Relaxed structures: F-43m SiGe(110) on Pmc21 InGaN2(100) [wurtzite (11-20)]

3 cells of SiGe(110) on 2 of InGaN2(100), with [001] along [001]; the film is strained by −0.3% and −1.5% in the plane and +0.7% along its normal. The learned potential PET-MAD placed the film on the substrate, for up to three pairs of terminations. DFT then relaxed up to 6 Å on each side of the interface, with the rest of the substrate held and the rest of the film rigid, and the same atoms of each slab alone.

The strained slab of F-43m SiGe(110) alone (Ge36H6Si36), relaxed in r2SCAN+rVV10:
78
Lattice="5.4497 0 0 0 11.697 0 0 0 38.4" pbc="T T F"
Ge 0.144 3.39 7.608
Ge 0.144 7.29 7.609
Ge 0.143 11.189 7.609
Si 1.305 1.442 8.395
Si 1.305 5.34 8.395
Si 1.305 9.24 8.395
Si 4.517 3.386 9.819
Si 4.517 7.285 9.819
Si 4.517 11.184 9.819
Ge 3.128 1.437 9.899
Ge 3.128 5.336 9.899
Ge 3.128 9.235 9.899
Ge 0.368 3.384 11.845
Ge 0.368 7.283 11.845
Ge 0.368 11.182 11.845
Si 1.75 1.435 11.875
Si 1.75 5.333 11.876
Si 1.75 9.232 11.876
Ge 3.112 1.431 13.837
Si 4.482 3.381 13.837
Ge 3.112 5.33 13.837
Si 4.482 7.28 13.837
Ge 3.112 9.229 13.837
Si 4.482 11.179 13.837
Si 1.757 1.431 15.807
Ge 0.388 3.381 15.807
Si 1.757 5.33 15.807
Ge 0.388 7.28 15.807
Si 1.757 9.229 15.807
Ge 0.388 11.179 15.807
Ge 3.112 1.431 17.777
Si 4.482 3.381 17.777
Ge 3.112 5.33 17.777
Si 4.482 7.28 17.777
Ge 3.112 9.229 17.777
Si 4.482 11.179 17.777
Si 1.757 1.431 19.747
Ge 0.388 3.381 19.747
Si 1.757 5.33 19.747
Ge 0.388 7.28 19.747
Si 1.757 9.229 19.747
Ge 0.388 11.179 19.747
Ge 3.112 1.431 21.716
Si 4.482 3.381 21.716
Ge 3.112 5.33 21.716
Si 4.482 7.28 21.716
Ge 3.112 9.229 21.716
Si 4.482 11.179 21.716
Si 1.757 1.431 23.686
Ge 0.388 3.381 23.686
Si 1.757 5.33 23.686
Ge 0.388 7.28 23.686
Si 1.757 9.229 23.686
Ge 0.388 11.179 23.686
Ge 3.109 1.433 25.652
Si 4.481 3.383 25.653
Ge 3.109 5.332 25.652
Si 4.481 7.282 25.653
Ge 3.109 9.231 25.652
Si 4.481 11.181 25.653
Si 1.758 1.436 27.625
Ge 0.385 3.385 27.621
Si 1.758 5.335 27.625
Ge 0.385 7.284 27.621
Si 1.758 9.234 27.625
Ge 0.385 11.183 27.621
Ge 3.129 1.44 29.566
Si 4.475 3.389 29.58
Ge 3.129 5.339 29.566
Si 4.475 7.288 29.58
Ge 3.129 9.238 29.566
Si 4.475 11.187 29.58
H 2.213 1.442 30.802
H 5.377 3.391 30.769
H 2.213 5.341 30.802
H 5.377 7.29 30.769
H 2.213 9.24 30.802
H 5.377 11.189 30.769

The interface (Ga28Ge36H6In28N56Si36), relaxed in r2SCAN+rVV10:
190
Lattice="5.4497 0 0 0 11.697 0 0 0 60.48" pbc="T T F"
N 4.89 1.085 7.065
N 2.165 4.765 7.065
N 4.89 6.934 7.065
N 2.165 10.613 7.065
In 2.839 0.889 7.173
In 0.112 4.96 7.17
In 2.839 6.738 7.173
In 0.112 10.808 7.17
Ga 0.002 1.978 8.682
N 1.946 2.096 8.675
N 4.671 3.754 8.673
Ga 2.727 3.872 8.682
Ga 0.002 7.827 8.682
N 1.946 7.945 8.675
N 4.671 9.603 8.673
Ga 2.727 9.72 8.682
In 2.729 1.014 10.382
N 4.904 1.08 10.381
In 0.004 4.834 10.381
N 2.178 4.769 10.382
In 2.729 6.862 10.382
N 4.904 6.928 10.381
N 2.178 10.617 10.382
In 0.004 10.683 10.381
Ga 0.007 1.987 12.042
N 1.951 2.085 12.042
N 4.676 3.763 12.042
Ga 2.732 3.862 12.042
Ga 0.007 7.835 12.042
N 1.951 7.934 12.042
N 4.676 9.612 12.042
Ga 2.732 9.71 12.042
In 2.726 1.012 13.712
N 4.896 1.078 13.712
In 0.001 4.837 13.712
N 2.172 4.771 13.712
In 2.726 6.86 13.712
N 4.896 6.926 13.712
N 2.172 10.619 13.712
In 0.001 10.685 13.712
Ga 0.007 1.987 15.383
N 1.951 2.085 15.383
N 4.676 3.763 15.383
Ga 2.732 3.862 15.383
Ga 0.007 7.835 15.383
N 1.951 7.934 15.383
N 4.676 9.612 15.383
Ga 2.732 9.71 15.383
In 2.726 1.012 17.053
N 4.896 1.078 17.053
In 0.001 4.837 17.053
N 2.172 4.771 17.053
In 2.726 6.86 17.053
N 4.896 6.926 17.053
N 2.172 10.619 17.053
In 0.001 10.685 17.053
Ga 0.007 1.987 18.724
N 1.951 2.085 18.724
N 4.676 3.763 18.724
Ga 2.732 3.862 18.724
Ga 0.007 7.835 18.724
N 1.951 7.934 18.724
N 4.676 9.612 18.724
Ga 2.732 9.71 18.724
In 2.726 1.012 20.395
N 4.896 1.078 20.395
In 0.001 4.837 20.395
N 2.172 4.771 20.395
In 2.726 6.86 20.395
N 4.896 6.926 20.395
N 2.172 10.619 20.395
In 0.001 10.685 20.395
Ga 0.007 1.987 22.065
N 1.951 2.085 22.065
N 4.676 3.763 22.065
Ga 2.732 3.862 22.065
Ga 0.007 7.835 22.065
N 1.951 7.934 22.065
N 4.676 9.612 22.065
Ga 2.732 9.71 22.065
In 2.726 1.012 23.736
N 4.896 1.078 23.736
In 0.001 4.837 23.736
N 2.172 4.771 23.736
In 2.726 6.86 23.736
N 4.896 6.926 23.736
N 2.172 10.619 23.736
In 0.001 10.685 23.736
Ga 0.026 2.038 25.36
N 1.968 2.106 25.395
Ga 2.737 3.877 25.374
Ga 0 7.774 25.423
N 4.675 9.55 25.378
Ga 2.739 9.652 25.363
N 4.687 3.816 25.478
N 1.952 7.879 25.469
N 4.929 1.034 26.903
In 2.793 1.022 27.029
N 2.106 4.733 27.016
In 0.039 10.676 26.971
N 2.182 10.666 26.956
N 4.838 6.926 27.11
In 2.656 6.832 27.242
In 5.375 4.792 27.295
Ga 2.594 3.762 28.599
Ga 2.679 9.847 28.598
Ga 0.083 1.594 28.682
N 1.988 1.924 28.809
Ga 5.346 7.917 28.773
N 1.806 8.065 28.785
N 4.661 9.912 28.777
N 4.665 3.388 28.881
Si 4.704 11.284 29.951
Ge 2.879 1.238 30.433
Si 4.222 3.288 30.617
Ge 2.691 5.098 30.622
Si 4.165 6.967 30.639
Ge 2.503 8.638 30.625
Ge 5.383 10.888 32.289
Si 1.443 1.05 32.384
Ge 0.154 3.042 32.495
Si 1.187 8.873 32.539
Si 1.401 5.038 32.578
Ge 5.384 6.891 32.635
Ge 2.72 1.093 34.411
Si 4.124 3.024 34.402
Ge 2.686 8.938 34.413
Si 4.097 10.864 34.361
Ge 2.756 4.971 34.493
Si 4.009 6.956 34.516
Si 1.356 1.101 36.395
Ge 5.437 3.05 36.395
Si 1.356 5 36.395
Ge 5.437 6.949 36.395
Si 1.356 8.899 36.395
Ge 5.437 10.848 36.395
Ge 2.712 1.101 38.365
Si 4.081 3.05 38.365
Ge 2.712 5 38.365
Si 4.081 6.949 38.365
Ge 2.712 8.899 38.365
Si 4.081 10.848 38.365
Si 1.356 1.101 40.335
Ge 5.437 3.05 40.335
Si 1.356 5 40.335
Ge 5.437 6.949 40.335
Si 1.356 8.899 40.335
Ge 5.437 10.848 40.335
Ge 2.712 1.101 42.305
Si 4.081 3.05 42.305
Ge 2.712 5 42.305
Si 4.081 6.949 42.305
Ge 2.712 8.899 42.305
Si 4.081 10.848 42.305
Si 1.356 1.101 44.275
Ge 5.437 3.05 44.275
Si 1.356 5 44.275
Ge 5.437 6.949 44.275
Si 1.356 8.899 44.275
Ge 5.437 10.848 44.275
Ge 2.712 1.101 46.245
Si 4.081 3.05 46.245
Ge 2.712 5 46.245
Si 4.081 6.949 46.245
Ge 2.712 8.899 46.245
Si 4.081 10.848 46.245
Si 1.356 1.103 48.212
Ge 5.433 3.052 48.211
Si 1.356 5.003 48.212
Ge 5.433 6.951 48.211
Si 1.356 8.901 48.212
Ge 5.433 10.85 48.211
Ge 2.709 1.105 50.18
Si 4.082 3.055 50.183
Ge 2.709 5.004 50.18
Si 4.082 6.954 50.183
Ge 2.709 8.903 50.18
Si 4.082 10.853 50.183
Si 1.35 1.109 52.138
Ge 0.004 3.059 52.124
Si 1.35 5.008 52.138
Ge 0.004 6.958 52.124
Si 1.35 8.907 52.138
Ge 0.004 10.857 52.124
H 2.251 1.111 53.327
H 2.251 5.01 53.327
H 2.251 8.909 53.327
H 4.538 3.061 53.36
H 4.538 6.96 53.36
H 4.538 10.859 53.36
